Relaxed structures: I41/amd ZrSiO4(100) on Pnma Ca2GeO4(101)

2 cells of ZrSiO4(100) on 1 of Ca2GeO4(101), with [010] along [010]; the film is strained by +4.4% and +2.5% in the plane and −1.8% along its normal. The learned potential PET-MAD placed the film on the substrate, for up to three pairs of terminations. DFT then relaxed up to 6 Å on each side of the interface, with the rest of the substrate held and the rest of the film rigid, and the same atoms of each slab alone.

The interface (32 Ca, 16 Ge, 160 O, 24 Si and 24 Zr atoms), relaxed in r2SCAN+rVV10:
256
Lattice="6.7692 0 0 0 12.5038 0 0 0 51.2" pbc="T T F"
Ca 0.317 3.781 6.795
Ca 6.438 10.451 6.799
O 0.238 0.034 7.083
O 3.221 12.416 7.111
O 1.692 5.325 7.162
O 5.295 4.866 7.555
Ge 1.763 12.03 7.942
Ca 5.001 0.869 8.007
O 1.434 10.27 8.002
O 5.119 9.332 8.137
Ca 5.067 7.015 8.191
O 6.488 2.696 8.62
O 3.725 2.652 8.747
Ge 1.704 5.987 8.744
Ge 5.055 3.749 8.922
O 0.319 7.033 9.147
O 3.089 7.004 9.173
O 1.719 0.126 9.628
Ge 5.06 10.134 9.692
O 5.105 11.913 9.656
Ca 1.73 2.524 9.898
Ca 1.669 8.889 9.855
O 1.684 4.824 10.098
O 5.083 4.58 10.469
O 3.642 9.83 10.687
O 6.456 9.801 10.727
Ca 0.037 12.137 11.217
Ca 3.379 12.167 11.225
Ca 0.021 5.94 11.27
Ca 3.361 5.926 11.28
O 0.294 1.977 11.807
O 3.098 1.984 11.826
O 1.693 7.415 11.918
O 5.077 7.034 12.388
Ca 5.077 3.026 12.531
Ca 5.077 9.312 12.607
Ge 1.692 1.611 12.833
O 5.077 11.733 12.801
O 1.692 12.327 12.831
O 3.677 4.853 13.371
O 6.477 4.853 13.371
Ge 1.692 8.164 13.487
Ge 5.077 5.876 13.749
O 0.292 9.187 13.865
O 3.092 9.187 13.865
O 5.077 1.713 14.406
O 1.692 2.307 14.435
Ge 5.077 12.43 14.403
Ca 1.692 4.728 14.629
Ca 1.692 11.014 14.705
O 1.692 7.006 14.848
O 5.077 6.643 15.319
O 3.677 12.053 15.426
O 6.477 12.053 15.426
Ca 0 1.865 15.996
Ca 3.385 1.865 15.996
Ca 0 8.117 15.996
Ca 3.385 8.117 15.996
O 0.292 4.18 16.565
O 3.092 4.18 16.565
O 1.692 9.591 16.673
O 5.077 9.228 17.144
Ca 5.077 5.219 17.286
Ca 5.077 11.506 17.362
O 5.077 1.423 17.556
O 1.692 2.017 17.586
Ge 1.692 3.804 17.588
O 3.677 7.047 18.127
O 6.477 7.047 18.127
Ge 1.692 10.358 18.243
Ge 5.077 8.069 18.505
O 0.292 11.38 18.621
O 3.092 11.38 18.621
Ge 5.077 2.119 19.159
O 5.077 3.906 19.161
O 1.692 4.5 19.191
Ca 1.692 6.921 19.385
Ca 1.692 0.704 19.461
O 1.692 9.199 19.603
O 5.051 8.915 20.033
O 3.692 1.687 20.156
O 6.482 1.74 20.181
Ca 3.322 3.962 20.796
Ca 6.713 4.085 20.799
Ca 6.767 10.338 20.768
Ca 3.313 10.227 20.92
O 0.352 6.32 21.15
O 3.133 6.245 21.153
Ca 5.178 7.304 21.687
O 1.666 11.531 21.791
Ca 5.125 1.17 21.985
Ge 1.73 6.008 22.242
O 5.021 11.375 22.165
O 1.613 4.214 22.378
O 4.884 3.433 22.522
O 6.523 9.086 22.706
O 3.799 9.051 23.095
O 3.082 1.076 23.192
Ge 5.208 10.061 23.337
Ge 1.745 12.428 23.324
O 5.175 6.013 23.422
O 0.268 0.878 23.479
O 1.884 6.984 23.608
Ge 4.761 4.439 23.974
Ca 1.381 2.861 24.261
Ca 1.155 8.863 24.437
Ca 4.008 7.342 24.613
Ca 4.563 0.308 24.733
O 2.22 11.367 24.782
O 3.225 4.605 24.955
O 5.625 10.634 24.959
O 6.093 4.029 25.06
O 5.992 8.057 25.82
O 2.663 1.215 25.888
O 5.874 1.687 25.978
O 2.379 7.436 26.04
O 1.411 3.355 26.889
O 4.687 5.941 26.931
Zr 2.401 11.706 26.949
Zr 5.963 3.673 27.041
Zr 2.599 5.349 26.962
O 0.448 5.795 27.046
Si 6.018 6.917 27.017
O 1.251 9.647 26.951
O 3.721 9.619 26.996
Zr 5.825 10.005 27.022
Si 2.64 2.264 27.122
O 0.348 12.031 27.119
O 4.636 12.1 27.06
Si 5.925 0.637 27.2
Si 2.478 8.561 27.195
O 3.874 3.324 27.253
O 5.957 8.047 28.237
O 2.466 1.131 28.291
O 6.016 1.766 28.368
O 2.539 7.508 28.411
O 5.949 4.289 29.09
O 2.55 4.921 29.054
O 5.884 10.518 29.08
O 2.509 11.148 29.056
O 0.397 0.203 30.324
O 4.669 0.219 30.293
Zr 2.527 0.64 30.314
Zr 5.925 2.313 30.344
O 1.303 2.733 30.306
O 3.789 2.724 30.299
Si 2.55 3.803 30.28
Si 5.933 5.411 30.29
O 0.401 6.488 30.315
O 4.691 6.486 30.299
Zr 2.541 6.914 30.335
Zr 5.919 8.529 30.301
O 1.277 8.992 30.33
O 3.785 8.988 30.33
Si 2.531 10.05 30.29
Si 5.911 11.648 30.296
O 5.92 4.278 31.503
O 2.545 4.925 31.502
O 5.92 10.53 31.503
O 2.545 11.177 31.502
O 2.539 1.151 32.343
O 5.923 1.801 32.343
O 2.539 7.403 32.343
O 5.923 8.052 32.343
Si 5.923 0.669 33.544
Si 2.542 2.281 33.544
O 1.305 3.363 33.545
O 3.78 3.365 33.546
Zr 5.925 3.805 33.545
Zr 2.537 5.395 33.545
O 0.39 5.842 33.543
O 4.684 5.837 33.547
Si 5.923 6.921 33.544
Si 2.542 8.533 33.544
O 1.305 9.615 33.545
O 3.78 9.617 33.546
Zr 5.925 10.057 33.545
Zr 2.537 11.647 33.545
O 0.39 12.094 33.543
O 4.684 12.089 33.547
O 2.535 1.152 34.746
O 5.93 1.799 34.745
O 2.535 7.404 34.746
O 5.93 8.051 34.745
O 5.924 4.277 35.586
O 2.538 4.926 35.587
O 5.924 10.529 35.586
O 2.538 11.178 35.587
O 0.396 0.239 36.79
O 4.69 0.237 36.788
Zr 2.54 0.679 36.788
Zr 5.922 2.269 36.788
O 1.299 2.711 36.79
O 3.775 2.716 36.787
Si 2.538 3.795 36.787
Si 5.926 5.407 36.788
O 0.396 6.491 36.79
O 4.69 6.489 36.788
Zr 2.54 6.931 36.788
Zr 5.922 8.521 36.788
O 1.299 8.963 36.79
O 3.775 8.968 36.787
Si 2.538 10.047 36.787
Si 5.926 11.659 36.788
O 5.92 4.278 37.99
O 2.545 4.925 37.989
O 5.92 10.53 37.99
O 2.545 11.177 37.989
O 2.539 1.151 38.83
O 5.923 1.801 38.83
O 2.539 7.403 38.83
O 5.923 8.052 38.83
Si 5.924 0.682 40.038
Si 2.539 2.268 40.039
O 1.3 3.349 40.031
O 3.778 3.349 40.032
Zr 5.924 3.822 40.029
Zr 2.539 5.379 40.027
O 0.393 5.853 40.03
O 4.683 5.855 40.032
Si 5.924 6.934 40.038
Si 2.539 8.52 40.039
O 1.3 9.6 40.031
O 3.778 9.601 40.032
Zr 5.924 10.073 40.029
Zr 2.539 11.631 40.027
O 0.393 12.105 40.03
O 4.683 12.107 40.032
O 2.537 1.111 41.234
O 5.924 1.839 41.234
O 2.537 7.362 41.234
O 5.924 8.091 41.234
O 5.924 4.341 42.043
O 2.536 4.861 42.044
O 5.924 10.593 42.043
O 2.536 11.113 42.044
Zr 2.539 0.532 43.233
Zr 5.922 2.41 43.235
Zr 2.539 6.784 43.233
Zr 5.922 8.662 43.235
O 0.375 0.271 43.396
O 4.705 0.272 43.397
O 1.317 2.679 43.396
O 3.757 2.677 43.393
Si 2.539 3.807 43.376
Si 5.923 5.392 43.377
O 0.375 6.523 43.396
O 4.705 6.524 43.397
O 1.317 8.931 43.396
O 3.757 8.929 43.393
Si 2.539 10.059 43.376
Si 5.923 11.644 43.377
O 5.922 4.136 44.405
O 2.541 5.063 44.406
O 5.922 10.388 44.405
O 2.541 11.315 44.406

The strained slab of I41/amd ZrSiO4(100) alone (96 O, 24 Si and 24 Zr atoms), relaxed in r2SCAN+rVV10:
144
Lattice="6.7692 0 0 0 12.5038 0 0 0 32" pbc="T T F"
O 2.541 1.01 6.769
O 5.926 1.944 6.769
O 2.541 7.262 6.768
O 5.926 8.196 6.768
Si 5.926 0.683 7.799
Si 2.541 2.27 7.799
O 1.322 3.399 7.779
O 3.761 3.398 7.779
O 0.376 5.807 7.779
O 4.707 5.808 7.779
Si 5.926 6.936 7.799
Si 2.542 8.522 7.798
O 3.761 9.65 7.779
O 1.323 9.651 7.778
O 0.375 12.059 7.779
O 4.706 12.06 7.779
Zr 5.926 3.668 7.93
Zr 2.541 5.537 7.93
Zr 5.926 9.92 7.93
Zr 2.541 11.789 7.93
O 2.541 1.219 9.126
O 5.927 1.735 9.126
O 2.541 7.471 9.126
O 5.927 7.987 9.126
O 5.926 4.237 9.934
O 2.542 4.969 9.934
O 5.926 10.489 9.934
O 2.542 11.221 9.934
O 0.4 0.221 11.135
O 4.685 0.223 11.133
Zr 2.542 0.694 11.141
Zr 5.926 2.26 11.141
O 1.299 2.734 11.135
O 3.784 2.732 11.133
Si 2.542 3.809 11.127
Si 5.926 5.397 11.128
O 0.4 6.473 11.135
O 4.685 6.475 11.133
Zr 2.542 6.946 11.142
Zr 5.926 8.512 11.141
O 1.299 8.986 11.135
O 3.784 8.983 11.133
Si 2.542 10.061 11.127
Si 5.926 11.649 11.127
O 5.922 4.28 12.337
O 2.547 4.927 12.336
O 5.922 10.532 12.337
O 2.547 11.179 12.336
O 2.542 1.153 13.177
O 5.925 1.803 13.178
O 2.542 7.405 13.177
O 5.925 8.055 13.178
Si 5.925 0.672 14.378
Si 2.544 2.284 14.379
O 1.308 3.365 14.379
O 3.783 3.367 14.381
Zr 5.927 3.807 14.38
Zr 2.539 5.397 14.38
O 0.392 5.844 14.378
O 4.686 5.839 14.381
Si 5.925 6.924 14.378
Si 2.544 8.536 14.379
O 1.308 9.617 14.379
O 3.783 9.619 14.381
Zr 5.927 10.059 14.38
Zr 2.539 11.649 14.38
O 0.392 12.096 14.378
O 4.686 12.091 14.381
O 2.538 1.154 15.581
O 5.932 1.801 15.58
O 2.538 7.406 15.581
O 5.932 8.053 15.58
O 5.926 4.279 16.421
O 2.541 4.929 16.421
O 5.926 10.531 16.421
O 2.541 11.181 16.421
O 0.398 0.241 17.624
O 4.692 0.239 17.623
Zr 2.542 0.681 17.623
Zr 5.924 2.272 17.623
O 1.302 2.713 17.625
O 3.777 2.718 17.621
Si 2.54 3.798 17.622
Si 5.928 5.41 17.622
O 0.398 6.493 17.624
O 4.692 6.491 17.623
Zr 2.542 6.933 17.623
Zr 5.924 8.523 17.623
O 1.302 8.965 17.625
O 3.777 8.97 17.621
Si 2.54 10.05 17.622
Si 5.928 11.662 17.622
O 5.922 4.28 18.824
O 2.547 4.927 18.823
O 5.922 10.532 18.824
O 2.547 11.179 18.823
O 2.542 1.153 19.664
O 5.925 1.803 19.665
O 2.542 7.405 19.664
O 5.925 8.055 19.665
Si 5.926 0.684 20.873
Si 2.541 2.27 20.874
O 1.302 3.351 20.866
O 3.78 3.351 20.866
Zr 5.926 3.824 20.863
Zr 2.541 5.381 20.862
O 0.395 5.855 20.865
O 4.685 5.857 20.867
Si 5.926 6.936 20.873
Si 2.541 8.522 20.874
O 1.302 9.603 20.866
O 3.78 9.603 20.866
Zr 5.926 10.076 20.863
Zr 2.541 11.633 20.862
O 0.395 12.107 20.865
O 4.685 12.109 20.867
O 2.539 1.113 22.069
O 5.926 1.841 22.069
O 2.539 7.365 22.069
O 5.926 8.093 22.069
O 5.927 4.343 22.878
O 2.539 4.863 22.879
O 5.927 10.595 22.878
O 2.539 11.115 22.879
Zr 2.541 0.534 24.068
Zr 5.924 2.412 24.07
Zr 2.541 6.786 24.068
Zr 5.924 8.664 24.07
O 0.377 0.273 24.231
O 4.707 0.274 24.232
O 1.319 2.682 24.23
O 3.76 2.679 24.227
Si 2.541 3.809 24.211
Si 5.926 5.395 24.211
O 0.377 6.525 24.231
O 4.707 6.526 24.232
O 1.319 8.933 24.23
O 3.76 8.931 24.227
Si 2.541 10.061 24.211
Si 5.926 11.646 24.211
O 5.924 4.138 25.239
O 2.543 5.065 25.241
O 5.924 10.39 25.239
O 2.543 11.317 25.241
